Relaxed structures from a DFT study of the reaction GaCH3(g) → GaCH3* (adsorption of a growth species) on clean InP(001)-2×4 with mixed dimers

They can include metastable forms and reference structures, such as a clean host or a free molecule. Learned potentials proposed many of the starting structures, and made any amorphous part.

A slab (CGaH27In50P50), relaxed in r2SCAN+rVV10 with the first 56 atoms held:
129
Lattice="16.6476 0 0 0 16.6476 0 0 0 27.5" pbc="T T F"
H 0.994 0 6
H 3.168 0 6
H 7.33 0 6
H 9.317 0 6
H 11.492 0 6
H 15.654 0 6
H 3.168 4.162 6
H 5.155 4.162 6
H 7.33 4.162 6
H 11.492 4.162 6
H 13.479 4.162 6
H 15.654 4.162 6
H 0.994 8.324 6
H 3.168 8.324 6
H 7.33 8.324 6
H 9.317 8.324 6
H 11.492 8.324 6
H 15.654 8.324 6
H 3.168 12.486 6
H 5.155 12.486 6
H 7.33 12.486 6
H 11.492 12.486 6
H 13.479 12.486 6
H 15.654 12.486 6
P 2.081 0 6.929
P 6.243 0 6.929
P 10.405 0 6.929
P 14.567 0 6.929
P 2.081 4.162 6.929
P 6.243 4.162 6.929
P 10.405 4.162 6.929
P 14.567 4.162 6.929
P 2.081 8.324 6.929
P 6.243 8.324 6.929
P 10.405 8.324 6.929
P 14.567 8.324 6.929
P 2.081 12.486 6.929
P 6.243 12.486 6.929
P 10.405 12.486 6.929
P 14.567 12.486 6.929
In 2.081 2.081 8.4
In 6.243 2.081 8.4
In 10.405 2.081 8.4
In 14.567 2.081 8.4
In 2.081 6.243 8.4
In 6.243 6.243 8.4
In 10.405 6.243 8.4
In 14.567 6.243 8.4
In 2.081 10.405 8.4
In 6.243 10.405 8.4
In 10.405 10.405 8.4
In 14.567 10.405 8.4
In 2.081 14.567 8.4
In 6.243 14.567 8.4
In 10.405 14.567 8.4
In 14.567 14.567 8.4
P 4.171 2.058 9.844
P 8.344 6.21 9.838
P 4.172 10.391 9.848
P 12.513 10.394 9.843
P 8.344 14.503 9.844
P 0.021 2.115 9.926
P 8.346 2.146 9.874
P 12.513 2.075 9.852
P 0.025 6.178 9.924
P 4.17 6.237 9.853
P 12.51 6.29 9.877
P 0.026 10.44 9.912
P 8.344 10.47 9.873
P 0.03 14.56 9.923
P 4.172 14.57 9.857
P 12.514 14.557 9.878
In 8.38 16.631 11.236
In 4.225 0 11.304
In 12.638 0.007 11.302
In 4.202 4.135 11.319
In 12.495 4.172 11.317
In 4.229 8.318 11.29
In 8.385 8.326 11.263
In 4.235 12.473 11.327
In 0.054 0.018 11.425
In 8.415 4.21 11.396
In 0.073 8.306 11.355
In 12.591 8.378 11.35
In 12.474 12.436 11.354
In 0.146 12.502 11.436
In 8.43 12.506 11.426
In 0.077 4.141 11.507
P 6.304 8.232 12.708
P 10.464 8.339 12.726
P 6.32 16.561 12.711
P 10.493 16.582 12.664
P 6.306 4.187 12.82
P 6.315 12.505 12.848
P 14.623 12.512 12.845
P 2.184 0.051 12.933
P 14.543 4.121 12.945
P 10.456 4.235 12.896
P 14.666 8.326 12.905
P 2.163 8.356 12.895
P 10.457 12.466 12.943
P 14.625 0.07 12.985
P 2.196 4.088 12.997
P 2.206 12.444 12.985
In 3.198 6.253 13.926
In 13.547 6.258 13.984
In 3.232 14.594 13.953
In 13.579 14.596 13.968
In 3.443 2.042 14.13
In 13.341 2.078 14.121
In 3.372 10.36 14.078
In 6.476 2.01 14.162
In 10.314 2.007 14.162
In 6.327 10.31 14.204
In 14.227 10.443 14.292
In 6.006 6.235 14.425
In 10.683 6.356 14.448
In 10.203 10.316 14.375
In 6.054 14.57 14.445
In 10.732 14.603 14.418
In 8.285 7.455 15.522
In 8.392 15.778 15.482
P 8.394 1.669 15.826
P 8.154 9.972 15.91
Ga 12.277 10.191 16.028
C 12.449 9.892 17.959
H 12.721 8.844 18.109
H 13.229 10.511 18.402
H 11.498 10.077 18.457
